Relaxed structures: P63mc InN(10-10) on F-43m AlP(100)

3 cells of InN(10-10) on 4 of AlP(100), with [0001] along [001]; the film is strained by +2.9% and −4.5% in the plane and +0.6% along its normal. The learned potential PET-MAD placed the film on the substrate, for up to three pairs of terminations. DFT then relaxed up to 6 Å on each side of the interface, with the rest of the substrate held and the rest of the film rigid, and the same atoms of each slab alone.

The interface (28 Al, 48 In, 48 N and 28 P atoms), relaxed in r2SCAN+rVV10:
152
Lattice="3.8633 3.8633 0 -7.7267 7.7267 0 0 0 56" pbc="T T F"
Al 1.935 1.935 7.286
P -1.929 3.616 7.258
P 1.932 4.116 7.258
Al -1.928 5.798 7.286
P -5.792 7.479 7.258
P -1.931 7.98 7.258
Al 0.001 0 8.666
Al -3.862 3.863 8.666
Al 0 3.86 8.668
Al -3.864 7.724 8.668
P 0.017 1.929 10.058
P -3.846 5.792 10.058
P -0.017 5.794 10.056
P -3.88 9.657 10.056
Al -1.929 5.795 11.433
Al 1.932 5.794 11.408
Al -5.792 9.659 11.433
Al -1.932 9.657 11.408
P -1.932 3.863 12.785
P 1.932 3.863 12.785
P -5.795 7.727 12.785
P -1.932 7.727 12.785
Al 0 0 14.151
Al -3.863 3.863 14.151
Al 0 3.863 14.151
Al -3.863 7.727 14.151
P 0 1.932 15.517
P -3.863 5.795 15.517
P 0 5.795 15.517
P -3.863 9.658 15.517
Al -1.932 1.932 16.883
Al 1.932 1.932 16.883
Al -5.795 5.795 16.883
Al -1.932 5.795 16.883
P -1.932 3.863 18.249
P 1.932 3.863 18.249
P -5.795 7.727 18.249
P -1.932 7.727 18.249
Al 0.01 3.873 19.6
Al 3.862 3.863 19.638
Al -3.867 7.735 19.615
Al -0.005 7.715 19.607
P 0.051 1.964 20.987
P -3.828 5.791 20.954
P -0.037 5.783 20.97
P -3.921 9.647 21.025
Al -1.928 2.008 22.252
Al -1.908 9.606 22.261
Al -1.945 5.769 22.403
Al 1.896 1.987 22.488
P 2.001 4.074 23.692
P -1.717 7.737 23.683
P -1.979 3.795 23.773
P -5.963 7.574 23.757
Al -3.834 7.899 24.464
Al 0.004 4.136 24.973
In 0.389 7.257 25.896
In 2.781 4.626 26.146
N -0.884 5.517 26.142
In -2.219 9.929 26.104
N -3.744 8.376 26.226
N 1.064 3.2 26.33
N -4.342 5.111 27
In -2.687 6.529 27.006
N -7.074 7.664 27.15
In -5.581 9.229 27.103
N -1.915 2.48 27.215
In -0.434 3.978 27.611
N -2.458 7.011 29.125
In -0.935 8.557 29.119
N -5.08 9.564 29.203
In -3.552 11.091 29.228
In 1.574 5.943 29.296
N 0.085 4.449 29.564
N -3.166 3.822 30.238
N -5.692 6.348 30.216
In -4.159 7.883 30.199
N -0.559 1.19 30.252
In 0.999 2.668 30.3
In -1.68 5.377 30.301
N 1.378 3.15 32.331
In 2.901 4.673 32.325
N -1.198 5.726 32.331
In 0.325 7.248 32.325
N -3.773 8.301 32.331
In -2.25 9.824 32.325
N -1.842 2.507 33.332
In -0.318 4.029 33.339
N -4.417 5.082 33.332
In -2.894 6.604 33.339
N -6.993 7.658 33.332
In -5.469 9.18 33.339
N 0.09 4.438 35.416
In 1.613 5.961 35.41
N -2.485 7.014 35.416
In -0.963 8.536 35.41
N -5.061 9.589 35.416
In -3.538 11.112 35.41
N -0.554 1.219 36.417
In 0.97 2.741 36.424
N -3.129 3.795 36.417
In -1.606 5.317 36.424
N -5.705 6.37 36.417
In -4.181 7.892 36.424
N 1.378 3.15 38.501
In 2.901 4.673 38.495
N -1.198 5.726 38.501
In 0.325 7.248 38.495
N -3.773 8.301 38.501
In -2.25 9.824 38.495
N -1.842 2.507 39.502
In -0.318 4.029 39.509
N -4.417 5.082 39.502
In -2.894 6.604 39.509
N -6.993 7.658 39.502
In -5.469 9.18 39.509
N 0.09 4.438 41.586
In 1.613 5.961 41.58
N -2.485 7.014 41.586
In -0.963 8.536 41.58
N -5.061 9.589 41.586
In -3.538 11.112 41.58
N -0.554 1.219 42.587
In 0.97 2.741 42.594
N -3.129 3.795 42.587
In -1.606 5.317 42.594
N -5.705 6.37 42.587
In -4.181 7.892 42.594
N 1.388 3.155 44.67
In 2.913 4.681 44.673
N -1.188 5.73 44.67
In 0.337 7.257 44.673
N -3.763 8.306 44.67
In -2.238 9.832 44.673
In -0.324 4.018 45.622
In -2.9 6.594 45.622
In -5.475 9.169 45.622
N -1.843 2.5 45.672
N -4.418 5.076 45.672
N -6.994 7.652 45.672
N 0.117 4.454 47.739
N -2.459 7.03 47.739
N -5.034 9.605 47.739
In 1.63 5.971 47.811
In -0.945 8.547 47.811
In -3.521 11.123 47.811
In 0.871 2.632 48.495
In -1.704 5.208 48.495
In -4.28 7.783 48.495
N -0.565 1.2 48.745
N -3.141 3.776 48.745
N -5.716 6.351 48.745

The strained slab of P63mc InN(10-10) alone (48 In and 48 N atoms), relaxed in r2SCAN+rVV10:
96
Lattice="3.8633 3.8633 0 -7.7267 7.7267 0 0 0 35.84" pbc="T T F"
N 1.363 3.135 6.64
N -1.212 5.71 6.64
N -3.788 8.286 6.64
In 2.806 4.577 6.862
In 0.23 7.152 6.862
In -2.345 9.728 6.861
N -1.816 2.53 7.643
In -0.301 4.046 7.569
N -4.392 5.106 7.643
In -2.877 6.621 7.568
N -6.967 7.681 7.643
In -5.452 9.197 7.568
N 0.089 4.439 9.712
In 1.608 5.957 9.749
N -2.486 7.014 9.712
In -0.968 8.533 9.748
N -5.062 9.59 9.712
In -3.543 11.108 9.748
N -0.544 1.229 10.711
In 0.982 2.756 10.704
N -3.12 3.805 10.711
In -1.593 5.332 10.704
N -5.696 6.381 10.711
In -4.169 7.908 10.704
N 1.379 3.157 12.792
In 2.902 4.68 12.785
N -1.196 5.733 12.792
In 0.327 7.255 12.785
N -3.772 8.308 12.792
In -2.249 9.831 12.785
N -1.84 2.514 13.793
In -0.317 4.036 13.799
N -4.416 5.089 13.793
In -2.892 6.611 13.799
N -6.991 7.665 13.793
In -5.468 9.187 13.799
N 0.092 4.445 15.877
In 1.615 5.968 15.87
N -2.484 7.021 15.877
In -0.961 8.543 15.87
N -5.059 9.596 15.877
In -3.537 11.119 15.87
N -0.552 1.226 16.878
In 0.971 2.748 16.884
N -3.128 3.801 16.878
In -1.604 5.324 16.884
N -5.703 6.377 16.878
In -4.18 7.899 16.884
N 1.379 3.157 18.962
In 2.902 4.68 18.955
N -1.196 5.733 18.962
In 0.327 7.255 18.955
N -3.772 8.308 18.962
In -2.249 9.831 18.955
N -1.84 2.514 19.963
In -0.317 4.036 19.969
N -4.416 5.089 19.963
In -2.892 6.611 19.969
N -6.991 7.665 19.963
In -5.468 9.187 19.969
N 0.092 4.445 22.047
In 1.615 5.968 22.04
N -2.484 7.021 22.047
In -0.961 8.543 22.04
N -5.059 9.596 22.047
In -3.537 11.119 22.04
N -0.552 1.226 23.048
N -3.128 3.801 23.048
N -5.703 6.377 23.048
In 0.971 2.748 23.054
In -1.604 5.324 23.054
In -4.18 7.899 23.054
N 1.389 3.162 25.131
In 2.914 4.688 25.133
N -1.186 5.737 25.131
In 0.339 7.264 25.133
N -3.762 8.313 25.131
In -2.237 9.839 25.133
N -1.841 2.507 26.133
In -0.323 4.025 26.083
N -4.417 5.083 26.133
In -2.898 6.601 26.083
N -6.992 7.658 26.133
In -5.474 9.176 26.083
N 0.118 4.461 28.199
N -2.457 7.037 28.199
N -5.033 9.612 28.199
In 1.632 5.978 28.271
In -0.944 8.554 28.271
In -3.519 11.129 28.271
In 0.873 2.639 28.956
In -1.703 5.215 28.956
In -4.278 7.79 28.956
N -0.564 1.207 29.206
N -3.139 3.783 29.206
N -5.715 6.358 29.206

The interface (28 Al, 48 In, 48 N and 28 P atoms), relaxed in r2SCAN+rVV10:
152
Lattice="3.8633 3.8633 0 -7.7267 7.7267 0 0 0 56" pbc="T T F"
P -1.929 3.85 6.556
P -5.793 7.714 6.556
Al -3.37 3.862 8.247
Al -7.234 7.725 8.247
Al -0.495 3.865 8.251
Al -4.359 7.729 8.251
P 0.002 1.931 9.519
P -3.861 5.794 9.519
P -0.004 5.797 9.522
P -3.867 9.661 9.522
Al 1.932 1.963 10.902
Al -1.931 5.826 10.902
Al 1.933 5.763 10.898
Al -1.93 9.626 10.898
P -1.931 3.861 12.239
P -5.794 7.724 12.239
P 1.931 3.864 12.278
P -1.932 7.727 12.278
Al 0 0 13.619
Al -3.863 3.863 13.619
Al 0 3.863 13.619
Al -3.863 7.727 13.619
P 0 1.932 14.985
P -3.863 5.795 14.985
P 0 5.795 14.985
P -3.863 9.658 14.985
Al -1.932 1.932 16.351
Al 1.932 1.932 16.351
Al -5.795 5.795 16.351
Al -1.932 5.795 16.351
P -1.932 3.863 17.717
P 1.932 3.863 17.717
P -5.795 7.727 17.717
P -1.932 7.727 17.717
Al 0 0 19.083
Al -3.863 3.863 19.083
Al 0 3.863 19.083
Al -3.863 7.727 19.083
P -0.086 1.925 20.401
P 0.032 5.823 20.43
P -3.816 5.767 20.495
P -3.853 9.665 20.464
Al 1.836 1.907 21.711
Al -1.95 2.008 21.867
Al -5.772 5.785 21.857
Al -1.823 5.789 21.85
P 1.702 3.851 23.008
P -5.676 7.759 23.103
P -1.76 3.921 23.325
P -1.789 7.692 23.289
Al -3.945 11.107 23.924
Al -3.706 4.667 24.342
Al 0.155 3.646 24.807
P -3.109 6.949 25.048
Al -4.62 8.869 25.084
P -0.018 1.395 25.237
N 0.312 4.207 26.605
N -2.358 6.777 26.616
In -0.683 8.259 26.765
In 1.914 5.634 26.861
N -4.806 9.259 26.923
In -3.359 10.892 26.998
In -1.394 5.016 27.689
In 1.137 2.43 27.812
N -2.88 3.454 27.863
N -5.492 6.048 27.873
In -3.973 7.582 27.947
N -0.371 0.911 28.129
N -1.012 5.409 29.812
N 1.544 2.827 29.932
In 0.538 6.923 29.918
N -3.555 7.967 29.994
In -2.035 9.498 29.966
In 3.071 4.34 30.108
In -0.145 3.726 30.935
N -1.674 2.217 31.003
N -4.207 4.74 30.953
In -2.667 6.252 30.958
N -6.772 7.307 30.992
In -5.29 8.864 30.959
N 0.279 4.107 33.042
In 1.802 5.629 33.036
N -2.296 6.682 33.042
In -0.773 8.205 33.036
N -4.872 9.258 33.042
In -3.349 10.78 33.036
N -0.365 0.887 34.044
In 1.159 2.41 34.05
N -2.94 3.463 34.044
In -1.417 4.985 34.05
N -5.516 6.039 34.044
In -3.992 7.561 34.05
N 1.567 2.819 36.127
In 3.09 4.341 36.121
N -1.008 5.394 36.127
In 0.514 6.917 36.121
N -3.584 7.97 36.127
In -2.061 9.492 36.121
N -1.652 2.175 37.129
In -0.129 3.697 37.135
N -4.228 4.751 37.129
In -2.704 6.273 37.135
N -6.803 7.326 37.129
In -5.28 8.848 37.135
N 0.279 4.107 39.212
In 1.802 5.629 39.206
N -2.296 6.682 39.212
In -0.773 8.205 39.206
N -4.872 9.258 39.212
In -3.349 10.78 39.206
N -0.365 0.887 40.214
In 1.159 2.41 40.22
N -2.94 3.463 40.214
In -1.417 4.985 40.22
N -5.516 6.039 40.214
In -3.992 7.561 40.22
N 1.567 2.819 42.297
In 3.09 4.341 42.291
N -1.008 5.394 42.297
In 0.514 6.917 42.291
N -3.584 7.97 42.297
In -2.061 9.492 42.291
N -1.652 2.175 43.299
In -0.129 3.697 43.305
N -4.228 4.751 43.299
In -2.704 6.273 43.305
N -6.803 7.326 43.299
In -5.28 8.848 43.305
N 0.289 4.111 45.381
In 1.814 5.638 45.384
N -2.286 6.687 45.381
In -0.761 8.213 45.384
N -4.862 9.262 45.381
In -3.337 10.789 45.384
In 1.153 2.399 46.333
In -1.423 4.974 46.333
In -3.998 7.55 46.333
N -0.366 0.881 46.383
N -2.941 3.457 46.383
N -5.517 6.032 46.383
N 1.594 2.835 48.45
N -0.982 5.411 48.45
N -3.557 7.986 48.45
In 3.107 4.352 48.522
In 0.532 6.928 48.522
In -2.044 9.503 48.522
In -0.227 3.589 49.206
In -2.803 6.164 49.206
In -5.378 8.74 49.206
N -1.664 2.156 49.456
N -4.239 4.732 49.456
N -6.815 7.308 49.456
